Relaxed structures from a DFT study of Mg on Si's site in free-standing monolayer MoSi2N4

They can include metastable forms and reference structures, such as a clean host or a free molecule. Learned potentials proposed many of the starting structures, and made any amorphous part.

A slab (MgMo36N144Si71, charge +2), relaxed in r2SCAN+rVV10:
252
Lattice="17.3378 0 0 -8.6689 15.015 0 0 0 23" pbc="T T F"
N 12.976 0.82 7.538
N 1.438 0.841 7.63
N 4.321 0.838 7.618
N 7.209 0.831 7.595
N 10.095 0.826 7.578
N 15.897 0.835 7.597
N 0.003 3.331 7.63
N 2.887 3.337 7.626
N 5.775 3.337 7.6
N 8.664 3.335 7.588
N 11.553 3.335 7.583
N 14.445 3.336 7.581
N -1.443 5.837 7.599
N 1.446 5.829 7.626
N 4.335 5.838 7.603
N 7.224 5.84 7.59
N 10.113 5.84 7.587
N 13.001 5.84 7.584
N -2.894 8.336 7.602
N -0.003 8.327 7.616
N 2.888 8.337 7.6
N 5.78 8.343 7.592
N 8.668 8.344 7.589
N 11.555 8.342 7.593
N -4.343 10.843 7.601
N -1.455 10.834 7.604
N 1.436 10.835 7.597
N 4.331 10.844 7.591
N 7.223 10.848 7.595
N 10.11 10.847 7.599
N -2.906 13.345 7.607
N -0.016 13.338 7.593
N 2.876 13.338 7.586
N 5.776 13.348 7.591
N 8.667 13.348 7.598
N -5.79 13.351 7.612
Si 14.422 1.649 8
Si -0.004 1.665 8.126
Si 2.886 1.67 8.104
Si 5.774 1.67 8.086
Si 8.657 1.665 8.07
Si 11.539 1.66 8.05
Si -1.448 4.17 8.062
Si 1.448 4.166 8.096
Si 4.341 4.175 8.091
Si 7.224 4.173 8.075
Si 10.106 4.172 8.069
Si 12.992 4.173 8.053
Si -2.896 6.671 8.07
Si 0.001 6.666 8.091
Si 2.898 6.675 8.089
Si 5.784 6.677 8.078
Si 8.668 6.677 8.073
Si 11.552 6.676 8.073
Si -4.341 9.175 8.081
Si -1.45 9.17 8.089
Si 1.444 9.171 8.086
Si 4.336 9.177 8.075
Si 7.225 9.178 8.076
Si 10.11 9.177 8.077
Si -5.786 11.678 8.087
Si -2.899 11.675 8.086
Si -0.009 11.672 8.082
Si 2.882 11.672 8.075
Si 5.776 11.676 8.075
Si 8.666 11.677 8.084
Si -7.232 14.181 8.085
Si -4.344 14.181 8.097
Si -1.457 14.177 8.081
Si 1.43 14.173 8.069
Si 4.318 14.172 8.061
Si 7.22 14.176 8.066
N 14.364 1.609 9.738
N 5.774 1.673 9.827
N 8.657 1.667 9.809
N 11.53 1.662 9.793
N -1.454 4.183 9.819
N 4.346 4.176 9.833
N 7.228 4.177 9.815
N 10.111 4.177 9.809
N 12.997 4.191 9.801
N -2.898 6.647 9.818
N 0.008 6.646 9.846
N 2.901 6.678 9.831
N 5.788 6.68 9.817
N 8.673 6.68 9.813
N 11.56 6.675 9.815
N -4.335 9.171 9.82
N -1.447 9.156 9.829
N 1.443 9.168 9.826
N 4.338 9.18 9.815
N 7.231 9.182 9.815
N 10.114 9.18 9.817
N -5.786 11.685 9.827
N -2.898 11.675 9.825
N -0.008 11.67 9.821
N 2.883 11.672 9.814
N 5.78 11.68 9.815
N 8.67 11.687 9.827
N -7.258 14.191 9.833
N -4.357 14.193 9.837
N -1.457 14.178 9.82
N 1.432 14.174 9.809
N 4.322 14.17 9.804
N 7.239 14.176 9.814
N -0.013 1.666 9.879
N 2.88 1.693 9.853
N 1.459 4.168 9.86
Mo 15.686 2.49 10.943
Mo 10.098 2.504 11.046
Mo 12.954 2.503 11.038
Mo 2.874 15.009 11.047
Mo 2.868 0.021 11.088
Mo 5.773 0.002 11.069
Mo 4.35 2.514 11.083
Mo 7.227 2.507 11.059
Mo 0.049 5.008 11.099
Mo 2.93 5.029 11.094
Mo 5.796 5.014 11.066
Mo 8.672 5.012 11.056
Mo 11.553 5.01 11.06
Mo 14.429 4.996 11.059
Mo -1.446 7.484 11.075
Mo 1.455 7.509 11.075
Mo 4.351 7.522 11.062
Mo 7.233 7.515 11.059
Mo 10.115 7.512 11.06
Mo 13.001 7.503 11.064
Mo -5.78 10.01 11.062
Mo -2.892 10.003 11.066
Mo -0.002 10.003 11.067
Mo 2.891 10.009 11.062
Mo 5.784 10.013 11.057
Mo 8.671 10.015 11.065
Mo -7.227 12.518 11.081
Mo -4.342 12.516 11.07
Mo -1.451 12.509 11.065
Mo 1.438 12.508 11.059
Mo 4.327 12.506 11.054
Mo 7.22 12.511 11.07
Mo -0.009 15.013 11.057
Mo 5.762 15 11.051
Mo 8.65 14.99 11.078
Mo 1.506 2.543 11.162
N -0.264 2.782 12.2
N 2.9 1.69 12.348
N 5.792 1.674 12.306
N 8.667 1.671 12.297
N 11.534 1.671 12.285
N 14.397 1.665 12.279
N 4.366 4.186 12.325
N 7.236 4.177 12.304
N 10.113 4.172 12.296
N 13.009 4.169 12.303
N -2.895 6.646 12.305
N 0.011 6.664 12.323
N 2.92 6.699 12.314
N 5.793 6.685 12.306
N 8.675 6.679 12.303
N 11.559 6.673 12.306
N -4.336 9.17 12.305
N -1.447 9.161 12.308
N 1.447 9.175 12.311
N 4.344 9.184 12.304
N 7.229 9.181 12.304
N 10.116 9.178 12.306
N -5.781 11.674 12.306
N -2.894 11.675 12.308
N -0.004 11.674 12.306
N 2.887 11.677 12.303
N 5.776 11.676 12.297
N 8.667 11.683 12.314
N -7.252 14.202 12.326
N -4.344 14.189 12.314
N -1.449 14.18 12.306
N 1.438 14.179 12.299
N 4.324 14.175 12.292
N 7.228 14.192 12.308
N 1.56 4.255 12.382
N -1.117 3.893 12.505
Si 8.674 1.67 14.039
Si 11.548 1.668 14.028
Si 7.239 4.177 14.046
Si 10.12 4.174 14.038
Si -2.897 6.674 14.049
Si 5.796 6.684 14.048
Si 8.675 6.679 14.044
Si 11.557 6.674 14.048
Si -4.336 9.174 14.047
Si -1.444 9.177 14.049
Si 4.347 9.19 14.045
Si 7.232 9.184 14.046
Si 10.114 9.18 14.048
Si -2.89 11.677 14.049
Si 0 11.679 14.047
Si 2.892 11.683 14.044
Si 5.781 11.68 14.042
Si -1.443 14.18 14.048
Si 1.444 14.181 14.04
Si 4.335 14.182 14.041
Si 14.463 1.644 14.065
Si 2.894 1.655 14.13
Si 5.801 1.672 14.051
Si 4.357 4.178 14.073
Si 13.015 4.168 14.056
Si 0.019 6.681 14.078
Si 2.919 6.702 14.059
Si 1.453 9.184 14.054
Si -5.776 11.672 14.05
Si 8.67 11.694 14.06
Si -7.211 14.213 14.096
Si -4.332 14.182 14.062
Si 7.219 14.215 14.077
Si 1.462 4.195 14.198
Si -1.365 4.143 14.32
N 4.379 0.838 14.532
N 7.24 0.834 14.527
N 10.112 0.835 14.519
N 12.978 0.841 14.498
N 5.803 3.342 14.535
N 8.681 3.338 14.523
N 11.565 3.337 14.514
N 7.236 5.844 14.53
N 10.117 5.839 14.527
N 13.003 5.836 14.531
N -1.454 5.854 14.52
N 4.354 5.853 14.538
N -2.89 8.337 14.524
N 0.003 8.349 14.533
N 8.673 8.344 14.53
N 11.559 8.34 14.53
N 2.905 8.365 14.534
N 5.789 8.351 14.529
N -4.331 10.835 14.529
N -1.444 10.842 14.529
N 1.447 10.85 14.53
N 7.226 10.85 14.529
N 10.113 10.845 14.532
N 4.337 10.851 14.526
N -5.766 13.323 14.523
N -2.884 13.343 14.531
N 0.002 13.346 14.527
N 2.888 13.349 14.522
N 5.771 13.334 14.51
N 8.668 13.359 14.543
N 15.786 0.788 14.613
N 2.928 3.345 14.581
N 14.459 3.335 14.557
N 1.484 5.899 14.558
N 1.587 0.767 14.667
N 0.075 3.535 14.89
Mg 0.021 1.638 15.462

A slab (MgMo36N144Si71, charge +2), relaxed in r2SCAN+rVV10:
252
Lattice="17.3378 0 0 -8.6689 15.015 0 0 0 23" pbc="T T F"
N 1.448 0.832 7.62
N 4.332 0.834 7.628
N 7.223 0.834 7.621
N 10.114 0.834 7.621
N 13.005 0.834 7.628
N 15.889 0.832 7.62
N 0 3.341 7.62
N 2.885 3.334 7.634
N 5.776 3.337 7.623
N 8.669 3.337 7.618
N 11.561 3.337 7.623
N 14.452 3.334 7.634
N -1.444 5.838 7.628
N 1.444 5.838 7.628
N 4.333 5.837 7.623
N 7.223 5.839 7.616
N 10.114 5.839 7.616
N 13.004 5.837 7.623
N -2.89 8.341 7.621
N 0 8.341 7.622
N 2.889 8.341 7.621
N 5.779 8.342 7.618
N 8.669 8.342 7.616
N 11.558 8.342 7.618
N -4.335 10.845 7.621
N -1.445 10.844 7.621
N 1.444 10.844 7.621
N 4.335 10.845 7.621
N 7.225 10.847 7.623
N 10.112 10.847 7.623
N -5.781 13.348 7.628
N -2.89 13.347 7.622
N 0 13.347 7.621
N 2.89 13.347 7.622
N 5.78 13.348 7.628
N 8.669 13.352 7.634
Si 0 1.669 8.084
Si 2.888 1.666 8.113
Si 5.778 1.668 8.103
Si 8.668 1.669 8.098
Si 11.559 1.668 8.103
Si 14.449 1.666 8.113
Si -1.442 4.171 8.113
Si 1.442 4.171 8.113
Si 4.331 4.169 8.108
Si 7.223 4.171 8.098
Si 10.114 4.171 8.098
Si 13.006 4.169 8.108
Si -2.889 6.673 8.103
Si 0 6.674 8.106
Si 2.889 6.673 8.103
Si 5.778 6.673 8.098
Si 8.669 6.673 8.095
Si 11.559 6.673 8.098
Si -4.335 9.176 8.098
Si -1.445 9.176 8.101
Si 1.444 9.176 8.101
Si 4.334 9.176 8.098
Si 7.224 9.177 8.098
Si 10.113 9.177 8.098
Si -5.78 11.679 8.103
Si -2.89 11.679 8.101
Si 0 11.678 8.101
Si 2.889 11.679 8.101
Si 5.779 11.679 8.103
Si 8.669 11.682 8.108
Si -7.223 14.183 8.113
Si -4.335 14.181 8.106
Si -1.445 14.181 8.101
Si 1.445 14.181 8.101
Si 4.334 14.181 8.106
Si 7.222 14.183 8.113
N 0 1.669 9.818
N 5.778 1.667 9.846
N 8.669 1.67 9.841
N 11.559 1.667 9.846
N 7.221 4.173 9.841
N 10.116 4.173 9.841
N -2.889 6.673 9.845
N 0 6.678 9.848
N 2.888 6.673 9.846
N 5.779 6.67 9.841
N 8.669 6.674 9.839
N 11.558 6.67 9.841
N -4.336 9.175 9.841
N -1.445 9.177 9.845
N 1.445 9.177 9.845
N 4.335 9.175 9.841
N 7.227 9.178 9.841
N 10.11 9.178 9.841
N -5.779 11.68 9.845
N -2.889 11.678 9.845
N 0 11.678 9.846
N 2.888 11.678 9.845
N 5.778 11.68 9.846
N -4.331 14.179 9.848
N -1.444 14.181 9.845
N 1.443 14.181 9.845
N 4.33 14.179 9.848
N 2.892 1.66 9.86
N 14.445 1.66 9.86
N -1.439 4.178 9.861
N 1.438 4.178 9.86
N 4.323 4.165 9.851
N 13.014 4.165 9.851
N 8.669 11.691 9.851
N -7.215 14.183 9.86
N 7.214 14.183 9.86
Mo 0 0.014 11.105
Mo 5.782 -0.001 11.084
Mo 8.669 0.004 11.081
Mo 11.555 -0.001 11.084
Mo -1.433 2.496 11.105
Mo 1.433 2.496 11.105
Mo 4.335 2.496 11.092
Mo 7.224 2.506 11.078
Mo 10.113 2.505 11.078
Mo 13.002 2.496 11.092
Mo -2.885 5.01 11.092
Mo 0 5.018 11.097
Mo 2.884 5.01 11.092
Mo 5.777 5.004 11.082
Mo 8.669 5.007 11.077
Mo 11.56 5.004 11.082
Mo -1.446 7.511 11.084
Mo 1.445 7.511 11.084
Mo 4.336 7.506 11.078
Mo 7.225 7.507 11.077
Mo 10.112 7.507 11.077
Mo 13.001 7.506 11.078
Mo -2.894 10.008 11.081
Mo 0 10.01 11.083
Mo 2.893 10.008 11.081
Mo 5.781 10.009 11.078
Mo 8.669 10.013 11.082
Mo 11.556 10.009 11.078
Mo -7.218 12.515 11.092
Mo -4.332 12.511 11.084
Mo -1.446 12.513 11.083
Mo 1.445 12.513 11.083
Mo 4.332 12.511 11.084
Mo 7.217 12.515 11.092
Mo -5.769 15.009 11.097
Mo 5.768 15.009 11.097
N -0.001 1.669 12.186
N 2.9 1.652 12.335
N 5.79 1.67 12.316
N 8.669 1.673 12.314
N 11.547 1.67 12.316
N 14.437 1.652 12.335
N -1.437 4.188 12.335
N 1.436 4.188 12.335
N 4.329 4.168 12.324
N 7.224 4.173 12.315
N 10.113 4.173 12.315
N 13.008 4.168 12.324
N -2.896 6.682 12.316
N 0 6.685 12.326
N 2.896 6.682 12.316
N 5.781 6.672 12.315
N 8.669 6.674 12.314
N 11.556 6.672 12.315
N -4.339 9.174 12.314
N -1.446 9.178 12.32
N 1.446 9.178 12.32
N 4.338 9.174 12.314
N 7.226 9.175 12.315
N 10.111 9.175 12.315
N -5.775 11.669 12.316
N -2.889 11.676 12.32
N 0 11.679 12.32
N 2.888 11.676 12.32
N 5.775 11.669 12.316
N 8.669 11.685 12.324
N -7.205 14.18 12.335
N -4.325 14.175 12.326
N -1.443 14.181 12.32
N 1.442 14.181 12.32
N 4.324 14.175 12.326
N 7.205 14.18 12.335
Si 2.871 1.642 14.11
Si 14.466 1.642 14.11
Si 5.788 1.669 14.063
Si 8.669 1.67 14.061
Si 11.549 1.669 14.063
Si -1.413 4.168 14.11
Si 1.412 4.168 14.11
Si 4.322 4.164 14.073
Si 7.222 4.172 14.061
Si 10.115 4.172 14.061
Si 13.015 4.164 14.073
Si -2.894 6.681 14.063
Si 0 6.673 14.08
Si 2.894 6.681 14.063
Si 5.779 6.672 14.061
Si 8.669 6.674 14.06
Si 11.558 6.672 14.061
Si -4.336 9.175 14.061
Si -1.446 9.177 14.068
Si 1.445 9.177 14.068
Si 4.335 9.175 14.061
Si 7.225 9.177 14.061
Si 10.112 9.177 14.061
Si -5.775 11.671 14.063
Si -2.89 11.678 14.068
Si 0 11.679 14.067
Si 2.889 11.678 14.068
Si 5.775 11.671 14.063
Si 8.669 11.692 14.073
Si -7.211 14.21 14.11
Si -4.335 14.181 14.08
Si -1.444 14.181 14.068
Si 1.444 14.181 14.068
Si 4.334 14.181 14.08
Si 7.21 14.21 14.11
N 4.371 0.835 14.537
N 7.233 0.835 14.54
N 10.104 0.835 14.54
N 12.966 0.835 14.537
N 5.782 3.34 14.539
N 8.669 3.339 14.537
N 11.555 3.34 14.539
N 4.338 5.841 14.539
N 7.225 5.84 14.538
N 10.112 5.84 14.538
N 12.999 5.841 14.539
N -1.464 5.871 14.537
N 1.464 5.871 14.537
N -2.895 8.35 14.54
N 2.894 8.35 14.54
N 5.781 8.341 14.537
N 8.669 8.34 14.538
N 11.556 8.341 14.537
N 0 8.35 14.546
N -4.331 10.836 14.54
N -1.444 10.845 14.544
N 1.443 10.845 14.544
N 4.33 10.836 14.54
N 7.224 10.84 14.539
N 10.113 10.84 14.539
N -5.762 13.314 14.537
N -2.883 13.343 14.546
N 0 13.346 14.544
N 2.882 13.343 14.546
N 5.761 13.314 14.537
N 2.887 3.336 14.552
N 14.45 3.336 14.552
N 8.669 13.349 14.552
N 1.595 0.748 14.702
N 15.742 0.748 14.701
N 0 3.51 14.702
Mg 0 1.668 15.384

A slab (MgMo36N144Si71), relaxed in r2SCAN+rVV10:
252
Lattice="17.3378 0 0 -8.6689 15.015 0 0 0 23" pbc="T T F"
N 1.447 0.833 7.739
N 4.331 0.835 7.745
N 7.222 0.835 7.733
N 10.115 0.835 7.733
N 13.006 0.835 7.745
N 15.89 0.833 7.739
N 0 3.34 7.739
N 2.885 3.335 7.75
N 5.776 3.337 7.736
N 8.669 3.337 7.729
N 11.562 3.337 7.736
N -1.444 5.836 7.745
N 1.444 5.836 7.745
N 4.332 5.837 7.736
N 7.223 5.839 7.726
N 10.114 5.839 7.726
N 13.005 5.837 7.736
N -2.889 8.34 7.733
N 0 8.34 7.735
N 2.889 8.34 7.733
N 5.779 8.342 7.729
N 8.669 8.343 7.726
N 11.558 8.342 7.729
N -4.336 10.846 7.733
N -1.445 10.844 7.732
N 1.445 10.844 7.732
N 4.336 10.846 7.733
N 7.225 10.848 7.736
N 10.112 10.848 7.736
N -5.782 13.349 7.745
N -2.892 13.348 7.735
N 0 13.347 7.732
N 2.891 13.348 7.735
N 5.781 13.349 7.745
N 14.452 3.335 7.75
N 8.669 13.352 7.75
Si 0 1.669 8.224
Si 2.887 1.667 8.248
Si 5.778 1.669 8.233
Si 8.669 1.669 8.225
Si 11.56 1.669 8.233
Si 14.451 1.667 8.248
Si -1.442 4.169 8.248
Si 1.442 4.17 8.248
Si 4.331 4.169 8.237
Si 7.223 4.171 8.224
Si 10.114 4.171 8.224
Si 13.006 4.169 8.237
Si -2.889 6.672 8.233
Si 0 6.673 8.237
Si 2.889 6.672 8.233
Si 5.779 6.673 8.224
Si 8.669 6.674 8.221
Si 11.558 6.673 8.224
Si -4.335 9.176 8.225
Si -1.445 9.176 8.229
Si 1.444 9.176 8.229
Si 4.334 9.176 8.225
Si 7.225 9.177 8.224
Si 10.113 9.177 8.224
Si -5.78 11.68 8.233
Si -2.89 11.679 8.229
Si 0 11.679 8.228
Si 2.89 11.679 8.229
Si 5.78 11.68 8.233
Si 8.669 11.682 8.237
Si -7.224 14.184 8.248
Si -4.335 14.182 8.237
Si -1.446 14.181 8.229
Si 1.445 14.181 8.229
Si 4.335 14.182 8.237
Si 7.224 14.184 8.248
N 0 1.669 9.952
N 2.888 1.664 9.985
N 5.778 1.667 9.968
N 8.669 1.667 9.959
N 11.559 1.667 9.968
N 14.449 1.664 9.985
N -1.44 4.172 9.985
N 1.44 4.172 9.985
N 4.328 4.167 9.972
N 7.223 4.172 9.958
N 10.115 4.172 9.958
N 13.01 4.167 9.972
N -2.888 6.674 9.968
N 0 6.677 9.972
N 2.888 6.674 9.968
N 5.779 6.672 9.958
N 8.669 6.674 9.955
N 11.558 6.672 9.958
N -4.334 9.177 9.958
N -1.444 9.178 9.963
N 1.444 9.178 9.963
N 4.333 9.177 9.958
N 7.225 9.177 9.958
N 10.112 9.177 9.958
N -5.779 11.68 9.968
N -2.888 11.678 9.963
N 0 11.679 9.962
N 2.887 11.678 9.963
N 5.778 11.68 9.968
N 8.669 11.686 9.972
N -7.221 14.185 9.985
N -4.332 14.179 9.972
N -1.444 14.179 9.963
N 1.443 14.179 9.963
N 4.331 14.179 9.972
N 7.22 14.185 9.985
Mo 0 0.02 11.232
Mo 8.669 -0.001 11.204
Mo -1.428 2.493 11.232
Mo 1.428 2.493 11.232
Mo 4.335 2.496 11.215
Mo 7.227 2.504 11.2
Mo 10.111 2.504 11.2
Mo 13.002 2.496 11.216
Mo -2.884 5.009 11.215
Mo 0 5.016 11.224
Mo 2.884 5.009 11.215
Mo 5.776 5.003 11.203
Mo 8.669 5.006 11.199
Mo 11.562 5.003 11.203
Mo -4.337 7.51 11.199
Mo -1.445 7.513 11.208
Mo 1.445 7.513 11.208
Mo 4.337 7.51 11.2
Mo 7.225 7.507 11.199
Mo 10.113 7.507 11.199
Mo -5.779 10.007 11.199
Mo -2.888 10.011 11.204
Mo 0 10.012 11.206
Mo 2.888 10.011 11.204
Mo 5.779 10.007 11.2
Mo 8.669 10.014 11.203
Mo -7.218 12.516 11.216
Mo -4.33 12.51 11.208
Mo -1.443 12.512 11.206
Mo 1.443 12.512 11.206
Mo 4.33 12.51 11.208
Mo 7.217 12.516 11.216
Mo -5.771 15.01 11.224
Mo -2.885 15.013 11.208
Mo 2.885 15.013 11.208
Mo 5.77 15.01 11.224
N 0 1.669 12.358
N 5.792 1.671 12.44
N 8.669 1.671 12.441
N 11.545 1.671 12.44
N 4.334 4.171 12.449
N 7.226 4.173 12.441
N 10.112 4.173 12.441
N 13.004 4.171 12.449
N -2.898 6.684 12.44
N 2.898 6.684 12.44
N 5.781 6.674 12.441
N 8.669 6.674 12.44
N 11.556 6.674 12.441
N -4.337 9.175 12.441
N -1.446 9.18 12.449
N 1.445 9.18 12.449
N 4.337 9.175 12.441
N 7.224 9.174 12.441
N 10.113 9.174 12.441
N -5.775 11.666 12.44
N -2.887 11.676 12.449
N 0 11.679 12.449
N 2.886 11.676 12.449
N 5.774 11.666 12.44
N 8.669 11.679 12.449
N -1.441 14.18 12.449
N 1.44 14.18 12.449
N 2.896 1.659 12.464
N 14.441 1.658 12.464
N -1.44 4.182 12.464
N 1.439 4.182 12.464
N 0 6.687 12.453
N -7.212 14.181 12.464
N -4.323 14.174 12.453
N 4.322 14.174 12.453
N 7.212 14.181 12.464
Si 2.884 1.642 14.226
Si 14.453 1.641 14.226
Si 5.793 1.669 14.18
Si 8.669 1.67 14.178
Si 11.545 1.669 14.181
Si -1.419 4.179 14.226
Si 1.419 4.179 14.225
Si 4.324 4.165 14.191
Si 7.223 4.173 14.179
Si 10.114 4.173 14.179
Si 13.014 4.165 14.191
Si -2.897 6.685 14.18
Si 0 6.676 14.2
Si 2.897 6.685 14.18
Si 5.78 6.672 14.178
Si 8.669 6.673 14.177
Si 11.557 6.672 14.178
Si -4.336 9.175 14.178
Si -1.446 9.178 14.187
Si 1.445 9.178 14.187
Si 4.336 9.175 14.178
Si 7.226 9.176 14.178
Si 10.112 9.176 14.178
Si -5.773 11.667 14.18
Si -2.889 11.677 14.187
Si 0 11.679 14.187
Si 2.888 11.677 14.187
Si 5.773 11.667 14.18
Si 8.669 11.691 14.191
Si -7.204 14.2 14.226
Si -4.332 14.18 14.2
Si -1.444 14.181 14.187
Si 1.443 14.181 14.187
Si 4.331 14.18 14.2
Si 7.203 14.2 14.226
N 4.382 0.834 14.668
N 7.236 0.835 14.673
N 10.102 0.835 14.673
N 12.955 0.833 14.669
N 2.89 3.337 14.684
N 5.784 3.34 14.67
N 8.669 3.34 14.67
N 11.553 3.34 14.67
N 14.447 3.337 14.685
N 4.34 5.842 14.67
N 7.226 5.841 14.671
N 10.111 5.841 14.671
N 12.998 5.842 14.67
N -1.468 5.881 14.668
N 1.468 5.881 14.668
N 5.781 8.34 14.669
N 8.669 8.339 14.671
N 11.556 8.34 14.669
N -2.896 8.352 14.673
N 0 8.353 14.68
N 2.896 8.352 14.673
N -4.329 10.834 14.673
N -1.444 10.845 14.679
N 1.443 10.845 14.679
N 4.329 10.834 14.673
N 7.224 10.838 14.67
N 10.113 10.838 14.67
N -5.755 13.306 14.668
N -2.88 13.341 14.681
N 0 13.345 14.679
N 2.879 13.341 14.681
N 5.754 13.306 14.669
N 8.669 13.347 14.684
N 1.632 0.726 14.839
N 15.705 0.727 14.84
N 0 3.553 14.838
Mg 0 1.669 15.274
